Relaxed crystal structures

TlGaO2 (Ima2), relaxed in r2SCANh:
{"group": "Ima2", "cell": {"a": 5.773, "b": 8.054, "c": 5.376}, "sites": [["Tl", "4b", 0.25, 0.1256, 0], ["Ga", "4b", 0.25, 0.6267, 0.0233], ["O", "4a", 0, 0, 0.6262], ["O", "4b", 0.25, 0.672, 0.6888]]}

NaCuO2 (C2/m), relaxed in r2SCANh:
{"group": "C2/m", "cell": {"a": 6.342, "b": 2.714, "c": 6.138, "beta": 121.7}, "sites": [["Cu", "2a", 0, 0, 0], ["Na", "2d", 0, 0.5, 0.5], ["O", "4i", 0.3402, 0, 0.7748]]}

NaBiO2 (C2/c), relaxed in r2SCANh:
{"group": "C2/c", "cell": {"a": 7.391, "b": 7.244, "c": 5.86, "beta": 127.86}, "sites": [["Na", "4e", 0, 0.6268, 0.25], ["Bi", "4e", 0, 0.1177, 0.25], ["O", "8f", 0.2099, 0.9255, 0.2494]]}

LiBiO2 (Ibam), relaxed in r2SCANh:
{"group": "Ibam", "cell": {"a": 18.921, "b": 5.319, "c": 4.65}, "sites": [["Li", "4a", 0, 0, 0.25], ["Li", "4b", 0.5, 0, 0.25], ["Bi", "8j", 0.1535, 0.2606, 0], ["O", "8j", 0.0464, 0.2469, 0], ["O", "8j", 0.1582, 0.6529, 0]]}

CaCdO2 (I41/amd), relaxed in r2SCANh:
{"group": "I4_1/amd", "origin": 1, "cell": {"a": 4.748, "c": 9.412}, "sites": [["Cd", "4a", 0, 0, 0], ["Ca", "4b", 0, 0, 0.5], ["O", "8e", 0, 0, 0.2491]]}

NaSbO2 (C2/c), relaxed in r2SCANh:
{"group": "C2/c", "cell": {"a": 7.506, "b": 7.631, "c": 5.519, "beta": 128.7}, "sites": [["Na", "4e", 0, 0.6174, 0.25], ["Sb", "4e", 0, 0.1099, 0.25], ["O", "8f", 0.1995, 0.9457, 0.2453]]}
